Relaxed structures: F-43m InAs(100) on P-3m1 SnS2(0001)

6 cells of InAs(100) on 10 of SnS2(0001), with [010] along [1-100]; the film is strained by +4.2% and +0.3% in the plane and −2.7% along its normal. The learned potential PET-MAD placed the film on the substrate, for up to three pairs of terminations. DFT then relaxed up to 6 Å on each side of the interface, with the rest of the substrate held and the rest of the film rigid, and the same atoms of each slab alone.

The interface (48 As, 48 In, 80 S and 40 Sn atoms), relaxed in r2SCAN+rVV10:
216
Lattice="0 6.3461 0 -18.3198 0 0 0 0 60.48" pbc="T T F"
S -16.486 1.06 7.841
S -12.822 1.06 7.841
S -9.158 1.06 7.841
S -5.494 1.06 7.841
S -1.83 1.06 7.841
S -18.318 4.234 7.841
S -14.654 4.234 7.841
S -10.99 4.234 7.841
S -7.326 4.234 7.841
S -3.662 4.234 7.841
Sn -18.318 0.003 9.305
Sn -14.654 0.003 9.305
Sn -10.99 0.003 9.305
Sn -7.326 0.003 9.305
Sn -3.662 0.003 9.305
Sn -16.486 3.176 9.305
Sn -12.822 3.176 9.305
Sn -9.158 3.176 9.305
Sn -5.494 3.176 9.305
Sn -1.83 3.176 9.305
S -14.656 2.118 10.768
S -10.992 2.118 10.768
S -7.328 2.118 10.768
S -3.664 2.118 10.768
S 0 2.118 10.768
S -16.488 5.291 10.768
S -12.824 5.291 10.768
S -9.16 5.291 10.768
S -5.496 5.291 10.768
S -1.832 5.291 10.768
S -16.488 1.058 13.765
S -12.824 1.058 13.765
S -9.16 1.058 13.765
S -5.496 1.058 13.765
S -1.832 1.058 13.765
S -14.656 4.231 13.765
S -10.992 4.231 13.765
S -7.328 4.231 13.765
S -3.664 4.231 13.765
S 0 4.231 13.765
Sn -14.656 0 15.229
Sn -10.992 0 15.229
Sn -7.328 0 15.229
Sn -3.664 0 15.229
Sn 0 0 15.229
Sn -16.488 3.173 15.229
Sn -12.824 3.173 15.229
Sn -9.16 3.173 15.229
Sn -5.496 3.173 15.229
Sn -1.832 3.173 15.229
S -14.656 2.115 16.693
S -10.992 2.115 16.693
S -7.328 2.115 16.693
S -3.664 2.115 16.693
S 0 2.115 16.693
S -16.488 5.288 16.693
S -12.824 5.288 16.693
S -9.16 5.288 16.693
S -5.496 5.288 16.693
S -1.832 5.288 16.693
S -16.488 1.058 19.693
S -12.824 1.058 19.693
S -9.16 1.058 19.693
S -5.496 1.058 19.693
S -1.832 1.058 19.693
S -14.656 4.231 19.693
S -10.992 4.231 19.693
S -7.328 4.231 19.693
S -3.664 4.231 19.693
S 0 4.231 19.693
Sn -14.656 0 21.157
Sn -10.992 0 21.157
Sn -7.328 0 21.157
Sn -3.664 0 21.157
Sn 0 0 21.157
Sn -16.488 3.173 21.157
Sn -12.824 3.173 21.157
Sn -9.16 3.173 21.157
Sn -5.496 3.173 21.157
Sn -1.832 3.173 21.157
S -14.656 2.115 22.621
S -10.992 2.115 22.621
S -7.328 2.115 22.621
S -3.664 2.115 22.621
S 0 2.115 22.621
S -16.488 5.288 22.621
S -12.824 5.288 22.621
S -9.16 5.288 22.621
S -5.496 5.288 22.621
S -1.832 5.288 22.621
S -12.821 1.037 25.599
S -1.816 1.032 25.563
S -16.485 1.074 25.587
S -9.153 1.063 25.609
S -5.523 1.073 25.583
S -18.31 4.233 25.599
S -14.664 4.215 25.612
S -10.979 4.244 25.647
S -7.339 4.233 25.625
S -3.666 4.215 25.591
Sn -18.298 0.01 27.042
Sn -3.685 0.005 27.008
Sn -1.828 3.133 27.022
Sn -14.674 6.339 27.046
Sn -10.984 0.029 27.07
Sn -7.318 0.007 27.067
Sn -12.827 3.142 27.068
Sn -16.491 3.171 27.09
Sn -9.153 3.157 27.1
Sn -5.497 3.17 27.081
S -14.655 2.072 28.545
S -3.648 2.065 28.514
S -0.017 2.128 28.525
S -12.846 5.235 28.544
S -16.5 5.304 28.543
S -5.483 5.269 28.536
S -1.829 5.274 28.492
S -10.993 2.109 28.559
S -7.325 2.124 28.561
S -9.139 5.327 28.562
In -7.951 5.243 31.347
In -13.967 5.291 31.347
In -1.796 5.268 31.344
As -12.252 0.745 31.735
As -6.196 0.682 31.674
As -0.044 0.692 31.717
As -9.668 3.444 31.735
As -15.724 3.509 31.675
As -3.55 3.499 31.711
In -1.8 2.09 33.243
In -14.017 2.11 33.252
In -7.905 2.078 33.254
In -17.057 5.262 33.276
In -10.961 5.266 33.288
In -4.869 5.275 33.27
As -15.53 0.512 34.764
As -9.425 0.503 34.773
As -3.326 0.509 34.761
As -12.497 3.682 34.773
As -6.391 3.675 34.762
As -0.278 3.675 34.761
In -17.068 2.092 36.236
In -10.961 2.092 36.236
In -4.855 2.092 36.236
In -14.015 5.266 36.236
In -7.908 5.266 36.236
In -1.801 5.266 36.236
As -12.488 0.506 37.716
As -6.381 0.506 37.716
As -0.275 0.506 37.716
As -15.541 3.679 37.716
As -9.435 3.679 37.716
As -3.328 3.679 37.716
In -14.015 2.092 39.197
In -7.908 2.092 39.197
In -1.801 2.092 39.197
In -17.068 5.266 39.197
In -10.961 5.266 39.197
In -4.855 5.266 39.197
As -15.541 0.506 40.677
As -9.435 0.506 40.677
As -3.328 0.506 40.677
As -12.488 3.679 40.677
As -6.381 3.679 40.677
As -0.275 3.679 40.677
In -17.068 2.092 42.158
In -10.961 2.092 42.158
In -4.855 2.092 42.158
In -14.015 5.266 42.158
In -7.908 5.266 42.158
In -1.801 5.266 42.158
As -12.488 0.506 43.638
As -6.381 0.506 43.638
As -0.275 0.506 43.638
As -15.541 3.679 43.638
As -9.435 3.679 43.638
As -3.328 3.679 43.638
In -14.015 2.092 45.119
In -7.908 2.092 45.119
In -1.801 2.092 45.119
In -17.068 5.266 45.119
In -10.961 5.266 45.119
In -4.855 5.266 45.119
As -15.541 0.506 46.599
As -9.435 0.506 46.599
As -3.328 0.506 46.599
As -12.488 3.679 46.599
As -6.381 3.679 46.599
As -0.275 3.679 46.599
In -17.068 2.092 48.08
In -10.961 2.092 48.08
In -4.855 2.092 48.08
In -14.015 5.266 48.08
In -7.908 5.266 48.08
In -1.801 5.266 48.08
As -15.548 3.679 49.548
As -9.441 3.679 49.548
As -3.335 3.679 49.548
As -12.479 0.503 49.55
As -6.372 0.503 49.55
As -0.266 0.503 49.55
In -14.015 2.09 51.031
In -7.909 2.09 51.031
In -1.802 2.09 51.031
In -17.067 5.261 51.062
In -10.961 5.261 51.062
In -4.854 5.261 51.062
As -15.323 0.306 52.61
As -9.217 0.306 52.61
As -3.11 0.306 52.61
As -12.707 3.876 52.61
As -6.6 3.876 52.61
As -0.493 3.876 52.61
In -17.076 2.083 52.698
In -10.97 2.083 52.698
In -4.863 2.083 52.698

The strained slab of F-43m InAs(100) alone (48 As and 48 In atoms), relaxed in r2SCAN+rVV10:
96
Lattice="0 6.3461 0 -18.3198 0 0 0 0 34.56" pbc="T T F"
In -14.017 5.268 6.659
In -7.911 5.268 6.66
In -1.805 5.268 6.658
As -12.277 0.699 6.802
As -6.171 0.699 6.801
As -0.066 0.699 6.799
As -15.757 3.491 6.801
As -9.65 3.49 6.801
As -3.544 3.49 6.8
In -14.019 2.094 8.371
In -7.911 2.094 8.37
In -1.805 2.095 8.37
In -17.072 5.267 8.403
In -10.964 5.266 8.405
In -4.858 5.267 8.405
As -15.536 0.508 9.889
As -9.429 0.509 9.889
As -3.322 0.509 9.889
As -12.498 3.675 9.89
As -6.391 3.675 9.889
As -0.284 3.675 9.889
In -17.07 2.091 11.364
In -10.963 2.091 11.364
In -4.857 2.091 11.364
In -14.017 5.264 11.364
In -7.91 5.264 11.364
In -1.803 5.264 11.364
As -12.49 0.505 12.844
As -6.383 0.505 12.844
As -0.277 0.505 12.844
As -15.543 3.678 12.844
As -9.437 3.678 12.844
As -3.33 3.678 12.844
In -14.017 2.091 14.325
In -7.91 2.091 14.325
In -1.803 2.091 14.325
In -17.07 5.264 14.325
In -10.963 5.264 14.325
In -4.857 5.264 14.325
As -15.543 0.505 15.805
As -9.437 0.505 15.805
As -3.33 0.505 15.805
As -12.49 3.678 15.805
As -6.383 3.678 15.805
As -0.277 3.678 15.805
In -17.07 2.091 17.286
In -10.963 2.091 17.286
In -4.857 2.091 17.286
In -14.017 5.264 17.286
In -7.91 5.264 17.286
In -1.803 5.264 17.286
As -12.49 0.505 18.766
As -6.383 0.505 18.766
As -0.277 0.505 18.766
As -15.543 3.678 18.766
As -9.437 3.678 18.766
As -3.33 3.678 18.766
In -14.017 2.091 20.247
In -7.91 2.091 20.247
In -1.803 2.091 20.247
In -17.07 5.264 20.247
In -10.963 5.264 20.247
In -4.857 5.264 20.247
As -15.543 0.505 21.727
As -9.437 0.505 21.727
As -3.33 0.505 21.727
As -12.49 3.678 21.727
As -6.383 3.678 21.727
As -0.277 3.678 21.727
In -17.07 2.091 23.208
In -10.963 2.091 23.208
In -4.857 2.091 23.208
In -14.017 5.264 23.208
In -7.91 5.264 23.208
In -1.803 5.264 23.208
As -12.481 0.502 24.678
As -6.374 0.502 24.678
As -0.268 0.502 24.678
As -15.55 3.678 24.676
As -9.443 3.678 24.676
As -3.337 3.678 24.676
In -14.017 2.089 26.159
In -7.911 2.089 26.159
In -1.804 2.089 26.159
In -17.069 5.26 26.19
In -10.963 5.26 26.19
In -4.856 5.26 26.19
As -15.325 0.305 27.738
As -9.219 0.305 27.738
As -3.112 0.305 27.738
As -12.709 3.874 27.738
As -6.602 3.874 27.738
As -0.495 3.874 27.738
In -17.078 2.082 27.826
In -10.972 2.082 27.826
In -4.865 2.082 27.826

The interface (48 As, 48 In, 80 S and 40 Sn atoms), relaxed in r2SCAN+rVV10:
216
Lattice="0 6.3461 0 -18.3198 0 0 0 0 60.48" pbc="T T F"
S -16.486 1.06 7.136
S -12.822 1.06 7.136
S -9.158 1.06 7.136
S -5.494 1.06 7.136
S -1.83 1.06 7.136
S -18.318 4.234 7.136
S -14.654 4.234 7.136
S -10.99 4.234 7.136
S -7.326 4.234 7.136
S -3.662 4.234 7.136
Sn -18.318 0.003 8.6
Sn -14.654 0.003 8.6
Sn -10.99 0.003 8.6
Sn -7.326 0.003 8.6
Sn -3.662 0.003 8.6
Sn -16.486 3.176 8.6
Sn -12.822 3.176 8.6
Sn -9.158 3.176 8.6
Sn -5.494 3.176 8.6
Sn -1.83 3.176 8.6
S -14.656 2.118 10.064
S -10.992 2.118 10.064
S -7.328 2.118 10.064
S -3.664 2.118 10.064
S 0 2.118 10.064
S -16.488 5.291 10.064
S -12.824 5.291 10.064
S -9.16 5.291 10.064
S -5.496 5.291 10.064
S -1.832 5.291 10.064
S -16.488 1.058 13.061
S -12.824 1.058 13.061
S -9.16 1.058 13.061
S -5.496 1.058 13.061
S -1.832 1.058 13.061
S -14.656 4.231 13.061
S -10.992 4.231 13.061
S -7.328 4.231 13.061
S -3.664 4.231 13.061
S 0 4.231 13.061
Sn -14.656 0 14.525
Sn -10.992 0 14.525
Sn -7.328 0 14.525
Sn -3.664 0 14.525
Sn 0 0 14.525
Sn -16.488 3.173 14.525
Sn -12.824 3.173 14.525
Sn -9.16 3.173 14.525
Sn -5.496 3.173 14.525
Sn -1.832 3.173 14.525
S -14.656 2.115 15.988
S -10.992 2.115 15.988
S -7.328 2.115 15.988
S -3.664 2.115 15.988
S 0 2.115 15.988
S -16.488 5.288 15.988
S -12.824 5.288 15.988
S -9.16 5.288 15.988
S -5.496 5.288 15.988
S -1.832 5.288 15.988
S -16.488 1.058 18.989
S -12.824 1.058 18.989
S -9.16 1.058 18.989
S -5.496 1.058 18.989
S -1.832 1.058 18.989
S -14.656 4.231 18.989
S -10.992 4.231 18.989
S -7.328 4.231 18.989
S -3.664 4.231 18.989
S 0 4.231 18.989
Sn -14.656 0 20.453
Sn -10.992 0 20.453
Sn -7.328 0 20.453
Sn -3.664 0 20.453
Sn 0 0 20.453
Sn -16.488 3.173 20.453
Sn -12.824 3.173 20.453
Sn -9.16 3.173 20.453
Sn -5.496 3.173 20.453
Sn -1.832 3.173 20.453
S -14.656 2.115 21.916
S -10.992 2.115 21.916
S -7.328 2.115 21.916
S -3.664 2.115 21.916
S 0 2.115 21.916
S -16.488 5.288 21.916
S -12.824 5.288 21.916
S -9.16 5.288 21.916
S -5.496 5.288 21.916
S -1.832 5.288 21.916
S -1.739 0.992 24.744
S -3.647 4.149 24.718
S -16.428 1.105 24.886
S -5.616 1.067 24.852
S -18.268 4.2 24.852
S -9.002 0.952 25.129
S -12.867 1.165 25.098
S -14.606 4.192 25.124
S -7.385 4.228 25.148
S -11.068 4.119 25.229
Sn -3.709 0.002 26.032
Sn -18.223 0.035 26.229
Sn -1.819 3.116 26.171
Sn -5.457 3.155 26.313
Sn -14.65 0.016 26.407
Sn -16.503 3.183 26.451
Sn -10.905 6.333 26.539
Sn -7.273 6.289 26.621
Sn -12.791 3.113 26.732
Sn -9.173 3.093 26.84
S -3.534 2.045 27.649
S -1.841 5.266 27.637
S -5.212 5.279 27.73
S -0.074 2.124 27.813
S -16.666 5.328 27.877
S -14.843 1.997 28.004
S -6.896 2.024 28.134
S -13.051 5.306 28.171
S -8.883 5.439 28.418
S -11.339 2.183 28.663
As -14.494 4.401 29.705
As -2.642 4.792 29.708
In -5.767 2.19 30.509
As -5.943 4.801 30.613
In -12.252 3.359 30.667
In -3.408 0.713 30.912
In -0.442 3.934 30.912
In -8.451 5.641 30.939
In -14.915 0.11 31.139
As -7.762 1.549 32.188
As -10.66 4.804 32.189
As -1.435 1.871 32.261
As -16.835 5.025 32.331
As -13.599 1.851 32.44
As -4.492 5.138 32.538
In -9.16 3.244 33.746
In -12.134 0.045 33.797
In -0.094 0.201 33.836
In -15.342 3.332 33.823
In -3.088 3.283 33.812
In -6.24 0.223 33.871
As -16.827 1.718 35.296
As -10.721 1.718 35.296
As -4.614 1.718 35.296
As -13.774 4.891 35.296
As -7.667 4.891 35.296
As -1.561 4.891 35.296
In -15.3 0.132 36.777
In -9.194 0.132 36.777
In -3.087 0.132 36.777
In -12.247 3.305 36.777
In -6.141 3.305 36.777
In -0.034 3.305 36.777
As -13.774 1.718 38.257
As -7.667 1.718 38.257
As -1.561 1.718 38.257
As -16.827 4.891 38.257
As -10.721 4.891 38.257
As -4.614 4.891 38.257
In -12.247 0.132 39.737
In -6.141 0.132 39.737
In -0.034 0.132 39.737
In -15.3 3.305 39.737
In -9.194 3.305 39.737
In -3.087 3.305 39.737
As -16.827 1.718 41.218
As -10.721 1.718 41.218
As -4.614 1.718 41.218
As -13.774 4.891 41.218
As -7.667 4.891 41.218
As -1.561 4.891 41.218
In -15.3 0.132 42.698
In -9.194 0.132 42.698
In -3.087 0.132 42.698
In -12.247 3.305 42.698
In -6.141 3.305 42.698
In -0.034 3.305 42.698
As -13.774 1.718 44.179
As -7.667 1.718 44.179
As -1.561 1.718 44.179
As -16.827 4.891 44.179
As -10.721 4.891 44.179
As -4.614 4.891 44.179
In -12.247 0.132 45.659
In -6.141 0.132 45.659
In -0.034 0.132 45.659
In -15.3 3.305 45.659
In -9.194 3.305 45.659
In -3.087 3.305 45.659
As -16.827 1.718 47.14
As -10.721 1.718 47.14
As -4.614 1.718 47.14
As -13.774 4.891 47.14
As -7.667 4.891 47.14
As -1.561 4.891 47.14
In -15.287 0.105 48.606
In -9.18 0.105 48.606
In -3.074 0.105 48.606
In -12.265 3.326 48.608
In -6.158 3.326 48.608
In -0.051 3.326 48.608
As -13.778 1.718 50.098
As -7.672 1.718 50.098
As -1.565 1.718 50.098
As -16.833 4.894 50.134
As -10.727 4.894 50.134
As -4.62 4.894 50.134
In -17.98 0.518 51.508
In -11.874 0.518 51.508
In -5.767 0.518 51.508
In -15.684 2.923 51.5
In -9.577 2.923 51.5
In -3.47 2.923 51.5
As -16.823 1.719 53.412
As -10.716 1.719 53.412
As -4.61 1.719 53.412

The strained slab of F-43m InAs(100) alone (48 As and 48 In atoms), relaxed in r2SCAN+rVV10:
96
Lattice="0 6.3461 0 -18.3198 0 0 0 0 38.4" pbc="T T F"
As -13.516 5.082 7.033
As -2.295 4.828 7.189
As -5.904 4.826 8.292
In -5.292 2.287 8.742
In -3.085 0.382 8.761
In -12.65 3.584 8.858
In -0.658 3.993 8.914
In -14.906 6.049 8.899
In -8.254 5.588 9.401
As -7.572 1.658 10.21
As -10.625 4.723 10.244
As -13.769 1.675 10.298
As -1.416 1.815 10.268
As -16.853 4.902 10.269
As -4.557 5.098 10.364
In -12.147 0.064 11.75
In -3.086 3.244 11.747
In -0.029 0.151 11.793
In -9.125 3.166 11.796
In -15.329 3.27 11.786
In -6.17 0.152 11.88
As -16.814 1.684 13.279
As -10.707 1.684 13.279
As -4.601 1.684 13.279
As -13.761 4.857 13.279
As -7.654 4.857 13.279
As -1.548 4.857 13.279
In -15.287 0.097 14.759
In -9.181 0.097 14.759
In -3.074 0.097 14.759
In -12.234 3.27 14.759
In -6.127 3.27 14.759
In -0.021 3.27 14.759
As -13.761 1.684 16.24
As -7.654 1.684 16.24
As -1.548 1.684 16.24
As -16.814 4.857 16.24
As -10.707 4.857 16.24
As -4.601 4.857 16.24
In -12.234 0.097 17.72
In -6.127 0.097 17.72
In -0.021 0.097 17.72
In -15.287 3.27 17.72
In -9.181 3.27 17.72
In -3.074 3.27 17.72
As -16.814 1.684 19.201
As -10.707 1.684 19.201
As -4.601 1.684 19.201
As -13.761 4.857 19.201
As -7.654 4.857 19.201
As -1.548 4.857 19.201
In -15.287 0.097 20.681
In -9.181 0.097 20.681
In -3.074 0.097 20.681
In -12.234 3.27 20.681
In -6.127 3.27 20.681
In -0.021 3.27 20.681
As -13.761 1.684 22.162
As -7.654 1.684 22.162
As -1.548 1.684 22.162
As -16.814 4.857 22.162
As -10.707 4.857 22.162
As -4.601 4.857 22.162
In -12.234 0.097 23.642
In -6.127 0.097 23.642
In -0.021 0.097 23.642
In -15.287 3.27 23.642
In -9.181 3.27 23.642
In -3.074 3.27 23.642
As -16.814 1.684 25.122
As -10.707 1.684 25.122
As -4.601 1.684 25.122
As -13.761 4.857 25.122
As -7.654 4.857 25.122
As -1.548 4.857 25.122
In -15.274 0.071 26.589
In -9.167 0.071 26.589
In -3.06 0.071 26.589
In -12.251 3.292 26.59
In -6.145 3.292 26.59
In -0.038 3.292 26.59
As -13.765 1.684 28.08
As -7.659 1.684 28.08
As -1.552 1.684 28.08
As -16.82 4.86 28.117
As -10.714 4.86 28.117
As -4.607 4.86 28.117
In -17.967 0.484 29.491
In -11.861 0.484 29.491
In -5.754 0.484 29.491
In -15.67 2.889 29.483
In -9.564 2.889 29.483
In -3.457 2.889 29.483
As -16.81 1.685 31.395
As -10.703 1.685 31.395
As -4.596 1.685 31.395
